Relaxed crystal structures

BaMn(SO4)2 (P321), relaxed in r2SCAN+U:
{"group": "P321", "cell": {"a": 5.106, "c": 7.653}, "sites": [["Ba", "1a", 0, 0, 0], ["Mn", "1b", 0, 0, 0.5], ["S", "2d", "1/3", "2/3", 0.2519], ["O", "2d", "1/3", "2/3", 0.0582], ["O", "6g", 0.112, 0.7527, 0.3128]]}

Ba4Mn4CrO4(SO4)7 (P3), relaxed in r2SCAN+U:
{"group": "P3", "cell": {"a": 10.353, "c": 7.584}, "sites": [["Ba", "1a", 0, 0, 0], ["Ba", "3d", 0.5034, -0.0012, -0.0001], ["Mn", "1a", 0, 0, 0.4988], ["Mn", "3d", 0.5004, -0.0048, 0.4996], ["Cr", "1c", "2/3", "1/3", 0.2473], ["S", "3d", 0.1634, 0.3339, 0.2511], ["S", "1b", "1/3", "2/3", 0.7511], ["S", "3d", 0.334, 0.1643, 0.7496], ["O", "1c", "2/3", "1/3", 0.0322], ["O", "3d", 0.1651, 0.3332, 0.0558], ["O", "1b", "1/3", "2/3", 0.9462], ["O", "3d", 0.3343, 0.1661, 0.945], ["O", "3d", 0.547, 0.3831, 0.3138], ["O", "3d", 0.0554, 0.3787, 0.3107], ["O", "3d", 0.1183, 0.1818, 0.3139], ["O", "3d", 0.3145, 0.4425, 0.3144], ["O", "3d", 0.3915, 0.0666, 0.6896], ["O", "3d", 0.1792, 0.1057, 0.6882], ["O", "3d", 0.4305, 0.3183, 0.686], ["O", "3d", 0.3825, 0.5628, 0.6892]]}

Ba3HgMn2(SO4)6 (P312), relaxed in r2SCAN+U:
{"group": "P312", "cell": {"a": 8.762, "c": 7.83}, "sites": [["Ba", "1a", 0, 0, 0], ["Ba", "1c", "1/3", "2/3", 0], ["Ba", "1e", "2/3", "1/3", 0], ["Hg", "1b", 0, 0, 0.5], ["Mn", "1d", "1/3", "2/3", 0.5], ["Mn", "1f", "2/3", "1/3", 0.5], ["S", "6l", 0.3392, 0.337, 0.2499], ["O", "6l", 0.3413, 0.3447, 0.0605], ["O", "6l", 0.2164, 0.1511, 0.2976], ["O", "6l", 0.2795, 0.4564, 0.3166], ["O", "6l", 0.5189, 0.3919, 0.3115]]}

Ba3HgMn4(SO4)8 (P1), relaxed in r2SCAN+U:
{"group": "P1", "cell": {"a": 7.671, "b": 9.998, "c": 10.032, "alpha": 61.21, "beta": 89.79, "gamma": 88.58}, "sites": [["Ba", "1a", 0, 0, 0], ["Ba", "1a", 0.0007, 0.5019, 0.0077], ["Ba", "1a", 0.9873, 0.994, 0.5023], ["Hg", "1a", 0.9934, 0.4971, 0.5184], ["Mn", "1a", 0.4885, 0.5055, 0.5027], ["Mn", "1a", 0.4968, 0.0086, 0.5061], ["Mn", "1a", 0.4993, 0.9995, 0.0088], ["Mn", "1a", 0.5025, 0.4975, 0.0099], ["S", "1a", 0.2543, 0.1905, 0.6772], ["S", "1a", 0.2564, 0.6724, 0.1714], ["S", "1a", 0.2568, 0.1666, 0.1762], ["S", "1a", 0.2751, 0.6831, 0.6781], ["S", "1a", 0.7284, 0.3269, 0.8333], ["S", "1a", 0.7288, 0.334, 0.3353], ["S", "1a", 0.7381, 0.831, 0.8381], ["S", "1a", 0.7583, 0.8129, 0.337], ["O", "1a", 0.0633, 0.1788, 0.1655], ["O", "1a", 0.0635, 0.6806, 0.1618], ["O", "1a", 0.0834, 0.1292, 0.6747], ["O", "1a", 0.0935, 0.6526, 0.6522], ["O", "1a", 0.2405, 0.3655, 0.5829], ["O", "1a", 0.2933, 0.852, 0.6008], ["O", "1a", 0.2999, 0.1507, 0.8354], ["O", "1a", 0.3011, 0.6236, 0.8435], ["O", "1a", 0.3071, 0.1347, 0.3314], ["O", "1a", 0.3128, 0.649, 0.3219], ["O", "1a", 0.3165, 0.0392, 0.1505], ["O", "1a", 0.317, 0.5442, 0.1469], ["O", "1a", 0.3224, 0.8195, 0.049], ["O", "1a", 0.3275, 0.3123, 0.0602], ["O", "1a", 0.3916, 0.1407, 0.6095], ["O", "1a", 0.4055, 0.6165, 0.6205], ["O", "1a", 0.6034, 0.4249, 0.3689], ["O", "1a", 0.6356, 0.3468, 0.6969], ["O", "1a", 0.6548, 0.8909, 0.4032], ["O", "1a", 0.6713, 0.8636, 0.6875], ["O", "1a", 0.6783, 0.6822, 0.9582], ["O", "1a", 0.6852, 0.4514, 0.8687], ["O", "1a", 0.6846, 0.9547, 0.8718], ["O", "1a", 0.6862, 0.1767, 0.9658], ["O", "1a", 0.6865, 0.8427, 0.1892], ["O", "1a", 0.7002, 0.1682, 0.4349], ["O", "1a", 0.7051, 0.3682, 0.1749], ["O", "1a", 0.7541, 0.6406, 0.4464], ["O", "1a", 0.9117, 0.3641, 0.3568], ["O", "1a", 0.9202, 0.327, 0.8086], ["O", "1a", 0.9315, 0.8246, 0.8338], ["O", "1a", 0.9412, 0.8584, 0.3209]]}

Tl2Ba5Mn5(SO4)12 (P2), relaxed in r2SCAN+U:
{"group": "P2", "cell": {"a": 8.759, "b": 15.166, "c": 7.816, "beta": 89.96}, "sites": [["Ba", "1a", 0, 0, 0], ["Tl", "1a", 0, 0.3363, 0], ["Ba", "1a", 0, 0.6569, 0], ["Ba", "1c", 0.5, 0.1744, 0], ["Ba", "1c", 0.5, 0.4965, 0], ["Ba", "1c", 0.5, 0.8302, 0], ["Tl", "1b", 0, 0.0009, 0.5], ["Mn", "1b", 0, 0.3324, 0.5], ["Mn", "1b", 0, 0.6613, 0.5], ["Mn", "1d", 0.5, 0.1701, 0.5], ["Mn", "1d", 0.5, 0.4991, 0.5], ["Mn", "1d", 0.5, 0.832, 0.5], ["S", "2e", 0.663, 0.0004, 0.2521], ["S", "2e", 0.6655, 0.3332, 0.2578], ["S", "2e", 0.6665, 0.6679, 0.2537], ["S", "2e", 0.1688, 0.1629, 0.2563], ["S", "2e", 0.1684, 0.4993, 0.2601], ["S", "2e", 0.1653, 0.8308, 0.2545], ["O", "2e", 0.6605, -0.0024, 0.0632], ["O", "2e", 0.6624, 0.3336, 0.0684], ["O", "2e", 0.6682, 0.6697, 0.0637], ["O", "2e", 0.1671, 0.1609, 0.0681], ["O", "2e", 0.1747, 0.5014, 0.0706], ["O", "2e", 0.1683, 0.8324, 0.0654], ["O", "2e", 0.6338, 0.9113, 0.3199], ["O", "2e", 0.8209, 0.0305, 0.3005], ["O", "2e", 0.5498, 0.064, 0.3145], ["O", "2e", 0.6253, 0.2425, 0.3142], ["O", "2e", 0.817, 0.3576, 0.3221], ["O", "2e", 0.5485, 0.3969, 0.3171], ["O", "2e", 0.6254, 0.5784, 0.31], ["O", "2e", 0.8196, 0.693, 0.3162], ["O", "2e", 0.5507, 0.733, 0.312], ["O", "2e", 0.1447, 0.0669, 0.3088], ["O", "2e", 0.321, 0.1912, 0.3144], ["O", "2e", 0.0479, 0.2176, 0.3283], ["O", "2e", 0.1331, 0.41, 0.3212], ["O", "2e", 0.3186, 0.529, 0.3249], ["O", "2e", 0.047, 0.5623, 0.3136], ["O", "2e", 0.1304, 0.7413, 0.3141], ["O", "2e", 0.3135, 0.862, 0.3203], ["O", "2e", 0.0392, 0.8924, 0.3076]]}

Tl2Ba5Mn5(SO4)12 (P1), relaxed in r2SCAN+U:
{"group": "P1", "cell": {"a": 10.12, "b": 15.166, "c": 7.811, "alpha": 89.99, "beta": 89.98, "gamma": 119.96}, "sites": [["Ba", "1a", 0, 0, 0], ["Tl", "1a", 0.0062, 0.3335, 0.0007], ["Ba", "1a", 0.0064, 0.6587, -0.0004], ["Ba", "1a", 0.503, 0.0021, 0.0018], ["Ba", "1a", 0.511, 0.336, 0], ["Ba", "1a", 0.4989, 0.661, -0.0017], ["Tl", "1a", 0.0003, 0.0001, 0.4995], ["Mn", "1a", 0.0074, 0.3318, 0.5004], ["Mn", "1a", 0.0051, 0.6615, 0.5006], ["Mn", "1a", 0.4963, -0.0011, 0.5], ["Mn", "1a", 0.5113, 0.3355, 0.5], ["Mn", "1a", 0.5042, 0.6648, 0.5001], ["S", "1a", 0.1761, 0.2189, 0.2573], ["S", "1a", 0.1756, 0.5556, 0.2595], ["S", "1a", 0.1638, 0.8846, 0.2537], ["S", "1a", 0.6683, 0.2184, 0.2594], ["S", "1a", 0.6745, 0.5574, 0.2526], ["S", "1a", 0.6651, 0.8882, 0.2531], ["S", "1a", 0.3338, 0.1114, 0.7484], ["S", "1a", 0.3436, 0.4445, 0.7415], ["S", "1a", 0.3396, 0.7789, 0.7465], ["S", "1a", 0.8276, 0.1049, 0.742], ["S", "1a", 0.8399, 0.4427, 0.7419], ["S", "1a", 0.8418, 0.7771, 0.7458], ["O", "1a", 0.1712, 0.2164, 0.069], ["O", "1a", 0.1803, 0.5585, 0.0699], ["O", "1a", 0.1672, 0.8865, 0.0645], ["O", "1a", 0.6617, 0.2184, 0.0702], ["O", "1a", 0.6784, 0.5589, 0.0626], ["O", "1a", 0.6623, 0.8847, 0.0639], ["O", "1a", 0.3346, 0.1075, 0.9375], ["O", "1a", 0.349, 0.4472, 0.931], ["O", "1a", 0.3364, 0.7789, 0.9364], ["O", "1a", 0.8306, 0.1034, 0.9305], ["O", "1a", 0.835, 0.4427, 0.9314], ["O", "1a", 0.8358, 0.7774, 0.9347], ["O", "1a", 0.0579, 0.2351, 0.3324], ["O", "1a", 0.0565, 0.5795, 0.3141], ["O", "1a", 0.0363, 0.9031, 0.306], ["O", "1a", 0.5565, 0.2463, 0.3246], ["O", "1a", 0.5594, 0.5842, 0.3086], ["O", "1a", 0.5479, 0.9113, 0.3139], ["O", "1a", 0.1484, 0.1138, 0.3086], ["O", "1a", 0.1407, 0.4552, 0.3231], ["O", "1a", 0.1311, 0.784, 0.3143], ["O", "1a", 0.6232, 0.113, 0.3139], ["O", "1a", 0.6323, 0.4537, 0.3098], ["O", "1a", 0.6416, 0.7914, 0.322], ["O", "1a", 0.3295, 0.2964, 0.3136], ["O", "1a", 0.3277, 0.6357, 0.321], ["O", "1a", 0.3107, 0.9657, 0.3201], ["O", "1a", 0.8223, 0.2904, 0.3209], ["O", "1a", 0.8272, 0.6326, 0.3166], ["O", "1a", 0.8211, 0.9738, 0.3013], ["O", "1a", 0.3581, 0.0305, 0.6783], ["O", "1a", 0.3841, 0.368, 0.6838], ["O", "1a", 0.3862, 0.7053, 0.6904], ["O", "1a", 0.8501, 0.0169, 0.6873], ["O", "1a", 0.8754, 0.3657, 0.6787], ["O", "1a", 0.881, 0.7006, 0.6889], ["O", "1a", 0.1785, 0.0935, 0.6987], ["O", "1a", 0.1913, 0.418, 0.6794], ["O", "1a", 0.1858, 0.7495, 0.6829], ["O", "1a", 0.6752, 0.0839, 0.6862], ["O", "1a", 0.6881, 0.4208, 0.6796], ["O", "1a", 0.6955, 0.7579, 0.6748], ["O", "1a", 0.4517, 0.2125, 0.6904], ["O", "1a", 0.4592, 0.5479, 0.6807], ["O", "1a", 0.4514, 0.8828, 0.6881], ["O", "1a", 0.9488, 0.1999, 0.6706], ["O", "1a", 0.9586, 0.5461, 0.6867], ["O", "1a", 0.9678, 0.8817, 0.6944]]}

Ba4Mn3Cr(SO4)8 (C2), relaxed in r2SCAN+U:
{"group": "C2", "cell": {"a": 17.709, "b": 10.197, "c": 7.654, "beta": 88.61}, "sites": [["Ba", "2a", 0, 0.0007, 0], ["Ba", "2a", 0, 0.5, 0], ["Ba", "4c", 0.2491, 0.2492, 0.0021], ["Cr", "2b", 0, -0.0088, 0.5], ["Mn", "2b", 0, 0.5004, 0.5], ["Mn", "4c", 0.25, 0.2481, 0.5015], ["S", "4c", 0.8283, 0.0001, 0.245], ["S", "4c", 0.8339, 0.499, 0.2517], ["S", "4c", 0.0802, 0.2456, 0.258], ["S", "4c", 0.0824, 0.7532, 0.255], ["O", "4c", 0.8279, 0.9981, 0.051], ["O", "4c", 0.8373, 0.4998, 0.0579], ["O", "4c", 0.0835, 0.2428, 0.0643], ["O", "4c", 0.0837, 0.7546, 0.0616], ["O", "4c", 0.9039, 0.0361, 0.3027], ["O", "4c", 0.8069, 0.8674, 0.3081], ["O", "4c", 0.7712, 0.0972, 0.3067], ["O", "4c", 0.8115, 0.366, 0.3101], ["O", "4c", 0.9093, 0.5332, 0.316], ["O", "4c", 0.7772, 0.5966, 0.3115], ["O", "4c", 0.0535, 0.1157, 0.3199], ["O", "4c", 0.1562, 0.2737, 0.3223], ["O", "4c", 0.0262, 0.3492, 0.3128], ["O", "4c", 0.0248, 0.8503, 0.3157], ["O", "4c", 0.0606, 0.6203, 0.3137], ["O", "4c", 0.1575, 0.789, 0.3181]]}

Tl2Ba5Mn5(SO4)12 (P1), relaxed in r2SCAN+U:
{"group": "P1", "cell": {"a": 7.793, "b": 10.039, "c": 13.276, "alpha": 100.9, "beta": 90.02, "gamma": 90.14}, "sites": [["Tl", "1a", 0, 0, 0], ["Tl", "1a", 0.4971, 0.3338, 0.335], ["Ba", "1a", 0.4969, 0.497, 0.0012], ["Ba", "1a", 0.4991, 0.0009, 0.0008], ["Ba", "1a", 0.4986, 0.1696, 0.6587], ["Ba", "1a", 0.5016, 0.6617, 0.6591], ["Ba", "1a", 0.5035, 0.8287, 0.3356], ["Mn", "1a", 0, 0.3338, 0.3336], ["Mn", "1a", 0.9976, 0.6633, 0.6627], ["Mn", "1a", 0.999, 0.4994, 0.9988], ["Mn", "1a", 0.9996, 0.166, 0.6626], ["Mn", "1a", 0.9996, 0.8315, 0.3335], ["S", "1a", 0.2313, 0.0513, 0.2198], ["S", "1a", 0.2356, 0.3922, 0.5577], ["S", "1a", 0.2375, 0.5568, 0.2178], ["S", "1a", 0.2389, 0.7204, 0.8861], ["S", "1a", 0.2419, 0.2214, 0.8856], ["S", "1a", 0.2424, 0.8882, 0.5541], ["S", "1a", 0.7557, 0.4437, 0.7777], ["S", "1a", 0.7566, 0.7767, 0.1095], ["S", "1a", 0.7608, 0.9431, 0.7769], ["S", "1a", 0.7624, 0.1072, 0.445], ["S", "1a", 0.7633, 0.2765, 0.1065], ["S", "1a", 0.7627, 0.6104, 0.4427], ["O", "1a", 0.1455, 0.9223, 0.2256], ["O", "1a", 0.1656, 0.7515, 0.7914], ["O", "1a", 0.1692, 0.4163, 0.4593], ["O", "1a", 0.1695, 0.428, 0.2381], ["O", "1a", 0.1728, 0.3242, 0.9698], ["O", "1a", 0.1739, 0.1613, 0.3011], ["O", "1a", 0.177, 0.5006, 0.643], ["O", "1a", 0.1774, 0.579, 0.1157], ["O", "1a", 0.1809, 0.7562, 0.574], ["O", "1a", 0.1818, 0.257, 0.576], ["O", "1a", 0.1818, 0.5872, 0.9049], ["O", "1a", 0.1825, 0.2435, 0.7851], ["O", "1a", 0.1836, 0.0005, 0.6351], ["O", "1a", 0.1854, 0.672, 0.2992], ["O", "1a", 0.1871, 0.9092, 0.4515], ["O", "1a", 0.1911, 0.8293, 0.9763], ["O", "1a", 0.193, 0.0811, 0.8997], ["O", "1a", 0.1936, 0.0879, 0.1157], ["O", "1a", 0.4189, 0.0342, 0.2219], ["O", "1a", 0.426, 0.3952, 0.5586], ["O", "1a", 0.4275, 0.5549, 0.2144], ["O", "1a", 0.4285, 0.7217, 0.8809], ["O", "1a", 0.4316, 0.2265, 0.8888], ["O", "1a", 0.4332, 0.8868, 0.5556], ["O", "1a", 0.5651, 0.4436, 0.7777], ["O", "1a", 0.567, 0.7701, 0.1036], ["O", "1a", 0.5715, 0.9525, 0.7763], ["O", "1a", 0.5723, 0.1083, 0.4474], ["O", "1a", 0.5725, 0.6151, 0.4419], ["O", "1a", 0.5744, 0.2694, 0.1087], ["O", "1a", 0.8039, 0.9183, 0.0967], ["O", "1a", 0.8083, 0.9101, 0.8797], ["O", "1a", 0.812, 0.7543, 0.2107], ["O", "1a", 0.8142, 0.3299, 0.6975], ["O", "1a", 0.8135, 0.4123, 0.0887], ["O", "1a", 0.8148, 0.4254, 0.8802], ["O", "1a", 0.8154, 0.5751, 0.756], ["O", "1a", 0.8151, 0.8313, 0.6949], ["O", "1a", 0.8157, 0.1709, 0.014], ["O", "1a", 0.8161, 0.5866, 0.5452], ["O", "1a", 0.8166, 0.9944, 0.3626], ["O", "1a", 0.8209, 0.0828, 0.547], ["O", "1a", 0.8256, 0.5022, 0.3608], ["O", "1a", 0.8255, 0.7445, 0.4268], ["O", "1a", 0.8298, 0.2374, 0.4269], ["O", "1a", 0.8304, 0.6764, 0.0257], ["O", "1a", 0.8376, 0.073, 0.7656], ["O", "1a", 0.8423, 0.245, 0.1989]]}
